Relaxed structures: amorphous Si50K30B12P8 oxide

A learned potential made each cell by melting and quenching, and DFT then relaxed it at 0 K.

A cell of the glass, with its volume free (B5K12O61P3Si20), relaxed in r2SCAN+rVV10:
101
Lattice="11.8867 0 0 0 11.8867 0 0 0 11.8867" pbc="T T T"
O 0.757 7.766 0.003
O 2.014 2.447 0.129
Si 11.538 9.016 0.142
O 4.931 7.057 0.185
K 11.277 3.075 0.535
K 5.278 1.439 0.609
O 7.821 0.875 0.677
K 2.809 4.676 0.939
O 0.966 11.822 0.963
B 8.676 1.428 1.425
Si 6.254 9.704 1.413
O 11.138 6.176 1.508
O 11.273 9.651 1.572
Si 4.929 7.12 1.794
O 2.363 9.688 1.813
O 7.829 9.928 1.78
O 5.012 3.505 1.962
O 5.452 10.992 2.061
O 9.519 1.986 2.175
O 3.375 7.238 2.249
Si 1.587 11.085 2.229
O 5.762 8.417 2.273
O 5.577 5.848 2.54
Si 2.365 8.38 2.783
O 2.642 0.215 2.945
Si 11.351 6.979 2.902
O 0.93 7.678 2.919
P 5.199 4.405 3.128
O 10.338 8.173 3.245
Si 11.082 9.719 3.319
Si 8.286 10.441 3.269
O 0.56 10.681 3.405
O 9.82 10.788 3.38
Si 5.813 11.453 3.597
O 7.402 11.783 3.631
O 3.7 4.68 3.678
O 4.884 0.767 4.11
O 11.233 5.852 4.069
O 2.864 8.863 4.24
O 6.082 4.082 4.265
Si 3.274 0.539 4.385
O 7.808 9.294 4.354
O 5.596 10.157 4.574
K 10.261 1.297 4.688
B 0.339 5.169 4.686
O 1.595 5.686 4.733
B 6.51 9.147 4.787
O 2.686 1.883 5.026
Si 3.123 5.271 5.077
O 11.237 9.423 5.057
O 0.014 3.912 5.177
O 6.164 8.036 5.479
O 3.155 11.217 5.454
O 3.964 6.538 5.564
Si 2.848 9.642 5.64
K 9.396 7.843 6.119
O 0.093 11.643 6.09
K 6.767 2.583 6.213
O 3.096 4.166 6.251
P 11.84 10.171 6.296
Si 4.872 7.601 6.375
O 1.44 9.502 6.43
Si 2.623 2.625 6.458
O 3.939 8.932 6.632
O 8.415 0.482 6.665
P 11.778 3.652 6.757
O 1.068 2.602 6.963
O 10.491 2.957 7.042
O 0.145 4.95 7.447
O 3.685 1.984 7.488
O 11.145 9.718 7.545
B 7.927 11.725 7.63
O 5.381 6.947 7.731
O 8.108 6.868 8.004
K 10.993 0.685 8.34
O 7.432 11.129 8.624
Si 6.717 6.658 8.673
O 5.732 2.763 8.781
K 9.665 5.013 8.925
Si 3.964 2.65 9.018
K 4.834 11.01 8.954
B 5.618 4.112 9.074
O 6.603 5.031 9.065
K 1.635 9.191 9.182
O 4.262 4.324 9.337
K 1.837 5.449 9.324
O 2.258 2.852 9.371
O 6.451 7.53 10.026
O 4.014 8.744 10.094
O 3.952 1.469 10.23
O 1.508 0.372 10.332
Si 2.32 1.792 10.627
O 11.461 5.456 10.85
Si 5.246 8.195 10.886
O 11.883 10.21 10.992
K 8.739 10.794 10.981
O 10.863 0.772 11.128
Si 0.28 11.823 11.365
O 10.314 7.982 11.564
O 5.999 9.471 11.737
Si 11.344 6.669 11.822

A cell of the glass, with its volume free (B5K12O61P3Si20), relaxed in r2SCAN+rVV10:
101
Lattice="11.5106 0 0 0 11.5106 0 0 0 11.5106" pbc="T T T"
O 3.914 2.876 0.018
O 11.428 0.348 0.176
Si 11.25 4.686 0.348
O 8.583 9.52 0.299
B 0.605 10.848 0.549
O 4.353 0.311 0.58
O 5.574 4.788 0.804
O 3.535 9.327 0.899
Si 7.605 10.572 0.886
Si 1.908 9.221 1.004
O 7.509 2.7 1.126
O 6.067 9.951 1.135
Si 3.981 1.77 1.223
O 11.217 3.3 1.184
O 11.167 5.977 1.309
O 1.599 7.717 1.462
Si 4.574 10.448 1.461
O 1.171 10.432 1.824
O 2.548 1.576 1.87
B 5.627 5.102 2.147
O 5.177 2.115 2.259
Si 0.701 6.692 2.303
O 7.91 11.241 2.345
Si 6.649 2.754 2.492
O 4.914 6.131 2.627
O 9.755 1.585 2.659
Si 10.974 2.623 2.657
O 6.402 4.298 2.962
O 1.66 5.596 3.003
O 4.301 10.686 3.051
B 2.173 1.925 3.225
Si 8.563 0.768 3.426
O 0.74 1.958 3.353
O 11.306 7.478 3.398
O 2.834 3.228 3.507
O 10.596 3.904 3.642
O 7.379 1.95 3.68
O 3.474 7.694 4.005
Si 2.358 4.618 4.097
O 2.715 0.981 4.235
Si 4.627 6.524 4.213
K 7.294 9.199 4.277
Si 3.318 11.027 4.329
O 2.166 9.862 4.52
O 8.882 0.054 4.78
O 3.668 5.279 4.817
O 5.9 6.876 5.033
Si 11.222 7.296 4.998
Si 11.132 4.322 5.1
Si 2.546 8.391 5.112
O 1.241 4.358 5.264
O 10.634 5.842 5.397
K 4.778 2.563 5.537
O 1.217 7.555 5.557
O 10.197 8.397 5.601
K 11.386 11.497 5.56
O 4.208 10.929 5.71
O 10.508 3.281 6.175
O 3.393 8.534 6.476
O 5.942 9.413 6.724
K 7.899 1.238 6.836
K 7.572 5.918 6.811
O 8.245 8.976 6.829
Si 4.34 9.799 6.932
P 9.775 8.602 7.144
O 1.661 0.177 7.472
B 2.538 1.062 7.603
O 6.321 3.461 7.631
P 10.805 2.873 7.694
K 2.723 4.753 7.667
O 10.521 9.772 7.67
O 3.443 1.932 7.802
O 10.287 1.494 7.875
O 9.806 7.318 7.891
P 7.036 9.314 7.856
O 0.684 3.206 8.089
O 9.808 3.906 8.407
O 4.032 10.056 8.44
O 7.292 10.652 8.467
K 1.447 9.086 8.602
O 6.814 8.129 8.739
Si 6.321 3.763 9.165
K 5.101 0.428 9.52
O 7.657 4.657 9.639
O 2.046 6.562 9.622
O 4.995 4.555 9.748
K 9.764 11.151 9.811
Si 9.105 3.95 9.86
K 4.489 7.871 10.099
O 6.425 2.463 10.192
K 1.362 1.98 10.404
O 8.958 2.437 10.462
K 8.825 7.406 10.477
B 2.061 5.69 10.585
O 1.046 4.742 10.927
O 9.928 4.835 10.917
Si 7.589 1.953 11.212
O 1.147 9.755 11.163
Si 4.399 4.423 11.266
O 7.434 0.37 11.359
O 3.214 5.481 11.401

A cell of the glass, with its volume free (B5K12O61P3Si20), relaxed in r2SCAN+rVV10:
101
Lattice="11.7985 0 0 0 11.7985 0 0 0 11.7985" pbc="T T T"
K 2.718 6.646 0.183
O 5.147 8.248 0.24
O 5.117 5.691 0.271
Si 8.597 0.881 0.463
P 5.926 6.943 0.461
O 9.119 11.135 0.655
B 3.75 1.426 0.809
O 0.097 5.758 1
O 7.165 1.039 1.192
O 9.741 1.79 1.167
O 4.112 2.756 1.23
O 1.912 9.951 1.329
O 9.771 6.739 1.812
O 3.48 0.565 1.918
O 0.061 3.127 1.857
O 2.285 4.481 1.857
O 0.545 7.968 1.894
Si 0.701 4.619 1.953
O 11.267 10.253 1.97
Si 9.64 10.494 2.045
O 6.154 7.047 2.135
P 0.82 9.46 2.175
O 8.863 9.127 2.305
B 6.538 0.973 2.4
Si 10.417 2.608 2.385
Si 11.339 6.69 2.416
Si 3.501 3.602 2.451
K 4.567 9.402 2.486
O 9.499 3.886 2.741
O 6.187 2.145 3.038
Si 9.259 7.722 3.016
O 6.273 11.576 3.007
O 7.409 4.879 3.122
O 9.229 11.513 3.226
O 4.38 4.654 3.286
O 0.234 5.433 3.331
Si 3.077 0.923 3.442
Si 6.81 6.35 3.417
B 8.34 3.954 3.455
O 2.907 2.546 3.572
O 10.683 1.754 3.745
O 1.159 9.563 3.705
O 10.696 7.638 3.784
O 1.64 0.331 3.884
O 8.038 7.269 3.95
Si 10.072 0.401 4.419
O 4.149 0.303 4.46
O 8.111 3.027 4.457
Si 6.589 2.451 4.602
Si 5.702 11.553 4.59
O 5.787 6.223 4.687
Si 1.014 10.883 4.697
Si 4.847 4.893 4.825
O 11.247 11.189 4.829
O 5.644 3.555 5.276
O 5.787 10.161 5.257
O 6.455 1.03 5.367
O 9.171 0.608 5.731
K 0.939 3.57 5.653
O 3.659 5.181 5.865
O 1.675 10.625 6.1
K 10.633 7.121 6.706
K 5.075 8.336 6.853
Si 9.704 0.784 7.255
O 10.611 2.129 7.251
O 1.389 8.448 7.468
O 9.864 4.74 7.622
Si 3.736 5.174 7.552
Si 1.936 10.005 7.61
O 10.504 11.211 7.61
O 8.326 7.729 7.726
K 5.556 11.733 7.847
O 2.446 4.198 7.911
O 3.27 6.691 8.007
O 5.135 4.767 8.117
B 7.759 8.787 8.094
O 3.431 10.178 8.051
Si 10.424 3.44 8.275
O 8.516 0.989 8.363
O 7.062 9.752 8.508
O 0.803 6.103 8.615
Si 1.893 7.371 8.623
O 0.909 10.804 8.653
O 0.128 3.551 8.897
K 7.554 5.461 8.947
P 11.167 10.859 9.041
Si 1.354 4.605 9.105
O 9.486 2.842 9.527
O 10.647 9.535 9.481
B 8.842 1.644 9.552
O 10.959 0.257 9.923
O 1.953 8.029 10.042
K 4.504 3.684 10.539
O 1.959 4.494 10.546
O 8.292 1.167 10.719
K 11.129 7.313 10.731
K 3.269 10.142 10.774
K 0.998 1.845 10.912
K 7.551 9.435 11.061
O 3.657 1.077 11.362
O 7.283 6.95 11.604

A cell of the glass, with its volume free (B4K12O62P4Si20), relaxed in r2SCAN+rVV10:
102
Lattice="11.6757 0 0 0 11.6757 0 0 0 11.6757" pbc="T T T"
Si 5.298 6.17 0.32
O 1.197 6.938 0.298
Si 9.36 7.732 1.114
O 8.897 9.339 1.148
K 8.991 4.563 1.161
K 0.273 11.035 1.156
O 9.813 0.985 1.447
O 7.56 2.136 1.543
O 6.086 5.265 1.455
O 4.66 7.171 1.467
Si 0.343 6.609 1.673
O 10.867 7.787 1.724
O 11.486 5.152 1.865
P 8.52 1.179 2.161
O 8.379 7.069 2.328
O 7.81 11.428 2.392
O 1.928 9.477 2.48
K 5.202 2.86 2.576
Si 8.604 10.019 2.588
Si 5.216 6.139 2.671
O 1.422 7.012 2.873
B 7.416 7.696 3.078
K 4.499 10.05 3.258
O 10.022 10.229 3.343
O 4.176 5.294 3.442
O 7.551 9.046 3.385
O 6.322 7.016 3.54
P 1.762 8.408 3.506
O 3.614 1.008 3.573
K 1.76 4.378 3.607
O 8.765 1.598 3.677
O 0.372 8.691 4.311
O 2.836 8.246 4.535
Si 11.12 9.995 4.516
O 0.442 11.28 4.572
Si 3.384 0.999 5.112
Si 8.117 1.321 5.154
O 6.525 1.471 5.235
O 6.043 4.068 5.193
K 8.315 5.337 5.271
B 0.6 0.698 5.378
O 1.808 1.259 5.633
O 8.517 11.545 5.704
O 3.817 11.245 5.84
O 11.142 1.233 5.943
Si 5.697 2.741 5.921
O 11.05 3.857 5.938
O 1.224 5.57 5.9
K 4.553 6.203 5.885
O 10.355 9.732 5.906
O 4.143 2.197 5.974
O 8.827 2.492 6.038
Si 10.358 2.504 6.533
O 5.591 9.381 6.451
O 7.085 7.091 6.553
P 0.125 5.036 6.743
Si 9.214 10.52 6.748
K 1.363 8.069 6.796
Si 4.613 10.531 7.041
Si 6.822 8.505 7.143
O 10.759 5.954 7.279
O 8.129 9.476 7.272
O 6.19 2.788 7.519
O 0.802 4.169 7.908
O 5.427 11.635 7.911
O 9.844 11.258 8.038
O 3.521 9.851 8.084
O 0.41 10.194 8.111
O 10.291 2.513 8.157
K 2.728 1.751 8.363
O 4.457 4.092 8.727
B 11.118 11.18 8.674
O 0.115 0.778 8.842
O 6.417 8.431 8.753
P 5.747 3.265 8.924
O 4.594 6.468 8.863
B 11.264 1.994 8.993
K 8.677 6.038 9.06
Si 5.578 0.317 9.52
O 5.231 1.954 9.627
Si 0.828 4.173 9.555
O 2.326 6.485 9.571
Si 0.532 9.595 9.625
O 6.866 3.896 9.666
Si 3.577 5.309 9.668
Si 5.358 7.638 9.658
O 0.231 8.02 9.722
Si 3.503 9.951 9.73
O 2.384 4.071 9.925
O 0.073 2.802 9.994
O 11.009 10.565 10.131
O 4.168 11.369 10.144
O 0.015 5.429 10.151
K 8.46 9.582 10.169
O 6.922 11.602 10.183
O 4.333 8.712 10.328
O 1.984 9.907 10.289
Si 0.963 6.743 10.412
K 8.514 1.801 10.626
O 6.186 6.994 10.915
O 4.216 5.298 11.183
O 9.174 7.024 11.417

A cell of the glass, with its volume free (B5K12O61P3Si20), relaxed in r2SCAN+rVV10:
101
Lattice="11.7421 0 0 0 11.7421 0 0 0 11.7421" pbc="T T T"
O 0.208 2.597 0.006
O 5.499 2.664 0.018
O 0.607 7.053 0.067
O 6.33 9.563 0.127
O 5.193 5.269 0.212
Si 1.454 3.483 0.523
O 8.708 10.689 0.507
Si 11.284 1.191 0.553
B 8.64 1.661 0.617
O 8.477 8.124 0.552
Si 4.931 8.848 0.555
Si 8.657 6.551 0.821
Si 7.708 9.513 1.052
B 3.481 11.087 1.052
O 9.843 1.65 1.231
O 0.855 4.816 1.21
P 1.256 6.389 1.237
P 6.157 2.051 1.299
O 7.664 2.455 1.268
O 5.923 0.611 1.397
O 4.021 9.834 1.446
O 2.347 2.565 1.515
O 7.326 5.925 1.518
Si 5.709 6.074 1.519
O 2.715 6.498 1.48
O 5.308 7.61 1.533
O 9.903 6.201 1.745
O 0.436 0.772 1.895
O 3.018 0.032 2.227
Si 1.937 1.212 2.337
O 5.614 2.833 2.523
O 0.535 6.805 2.596
O 7.478 9.628 2.597
O 5.166 5.407 2.896
Si 10.682 6.806 3.046
K 9.998 10.675 3.134
Si 5.131 3.962 3.595
O 10.202 8.181 3.602
K 5.612 11.059 3.627
O 1.861 1.64 3.916
O 3.601 3.645 4.007
O 10.503 5.584 4.168
K 2.615 6.36 4.191
K 7.751 7.897 4.51
Si 2.877 2.464 4.872
O 6.065 3.956 4.889
O 4.001 1.473 5.499
K 11.024 2.236 5.576
O 9.412 0.162 5.734
Si 10.601 5.86 5.753
O 7.45 10.325 5.804
B 8.411 11.137 5.798
O 0.296 6.634 5.904
O 1.994 3.191 6.007
O 5.959 7.554 6.354
Si 6.255 3.993 6.511
O 9.32 6.574 6.514
K 4.026 9.663 6.533
O 3.541 6.812 6.572
O 7.818 4.219 6.745
O 10.417 4.525 6.668
O 1.336 8.719 6.65
B 0.688 7.505 6.856
Si 4.563 1.435 7.094
O 5.719 2.613 7.136
P 4.944 6.726 7.07
O 5.372 5.211 7.159
Si 8.966 5.151 7.467
O 5.025 0.021 7.564
Si 1.901 2.823 7.628
O 3.267 1.963 7.957
O 0.579 2.073 7.977
O 0.436 7.381 8.23
K 7.654 8.809 8.178
Si 1.206 8.894 8.339
O 2.168 4.253 8.407
K 10.365 0.428 8.623
O 7.945 6.13 8.572
O 4.961 7.245 8.604
O 9.401 4.338 8.945
O 2.726 8.689 8.92
O 0.407 10.088 8.907
Si 3.7 7.598 9.614
O 4.546 4.073 9.726
Si 3.018 4.615 9.722
K 1.756 0.37 9.799
Si 8.29 5.153 9.825
O 8.456 10.779 9.839
K 11.661 5.303 9.882
O 2.933 6.213 9.906
K 5.668 0.045 10.188
O 7.082 4.217 10.357
Si 5.599 4.091 10.936
O 4.298 8.279 10.926
O 2.308 3.91 10.98
B 8.559 11.354 11.005
O 8.95 5.866 11.112
K 10.902 9.266 11.113
O 11.189 0.097 11.195
O 8.309 1.022 11.208
O 3.407 11.529 11.577

A cell of the glass, with its volume free (B5K12O61P3Si20), relaxed in r2SCAN+rVV10:
101
Lattice="11.7796 0 0 0 11.7796 0 0 0 11.7796" pbc="T T T"
O 8.315 5.701 0.061
Si 1.173 9.371 0.133
Si 8.129 0.016 0.22
O 4.865 10.545 0.283
O 3.927 3.699 0.528
O 7.374 8.356 0.619
Si 8.528 2.843 0.709
O 8.903 1.297 0.855
O 4.344 5.998 0.857
O 1.84 10.478 1.011
O 10.768 6.219 1.058
O 9.756 9.3 1.095
K 3.361 0.89 1.214
O 0.715 8.134 1.166
O 9.596 3.88 1.342
Si 9.333 5.508 1.294
O 7.751 10.843 1.507
O 7.189 3.045 1.705
Si 8.22 9.29 1.651
K 3.87 8.706 1.753
Si 3.68 4.811 1.893
O 1.993 4.614 1.984
Si 11.593 7.206 2.096
O 8.712 6.085 2.669
B 1.942 5.747 2.788
O 4.62 4.01 2.941
O 6.322 1.164 3.089
P 7.21 2.438 3.123
O 3.197 6.159 3.079
O 0.767 6.36 3.11
O 8.104 8.664 3.122
O 10.57 7.851 3.164
K 11.626 3.053 3.449
O 8.647 2.048 3.488
K 0.85 11.004 3.554
O 2.07 1.701 3.656
Si 9.076 7.384 3.662
B 6.532 0.199 4.12
O 6.719 3.4 4.181
B 8.982 0.867 4.311
Si 5.049 3.752 4.48
O 5.55 11.157 4.479
O 10.198 0.638 4.626
O 7.792 0.15 4.673
O 3.582 9.373 4.659
K 5.032 7.22 4.838
Si 2.959 1.656 4.948
O 4.473 2.283 4.864
O 8.831 7.173 5.177
Si 4.184 10.653 5.338
O 3.166 0.127 5.475
O 5.034 4.867 5.546
O 11.414 9.863 5.588
K 7.503 9.449 5.692
O 1.02 4.864 5.812
O 10.461 3.772 5.862
K 1.105 7.765 5.91
O 2.302 2.484 6.239
B 10.48 10.314 6.285
K 7.64 5.174 6.487
P 11.4 4.601 6.659
O 4.831 10.449 6.848
Si 1.895 3.883 6.866
O 9.528 10.663 7.054
K 10.861 1.388 7.174
O 6.699 7.636 7.203
O 10.945 5.836 7.331
O 0.467 3.676 7.721
O 2.984 4.666 7.708
K 9.597 7.911 7.779
B 5.67 7.5 7.998
O 5.05 6.237 8.206
K 7.538 0.176 8.322
Si 4.357 9.974 8.338
O 2.751 9.777 8.441
O 8.724 2.504 8.553
Si 3.55 5.879 8.645
O 2.526 7.117 8.565
O 0.34 8.485 8.55
O 5.011 8.544 8.671
Si 1.814 8.557 9.069
O 8.158 4.848 9.316
O 4.941 11.12 9.372
P 8.978 3.491 9.636
K 0.169 5.874 9.951
O 10.351 3.816 10.071
O 7.06 7.095 10.084
O 3.496 5.271 10.152
O 6.851 9.753 10.263
O 9.201 8.584 10.446
Si 7.346 5.575 10.545
O 2.016 8.615 10.718
Si 7.586 8.441 10.781
Si 5.716 10.852 10.809
O 8.116 3.062 10.95
O 5.984 4.803 10.853
O 9.256 11.111 11.045
O 6.809 0.346 11.114
O 11.59 9.844 11.101
Si 10.04 9.708 11.312
Si 4.463 4.924 11.393
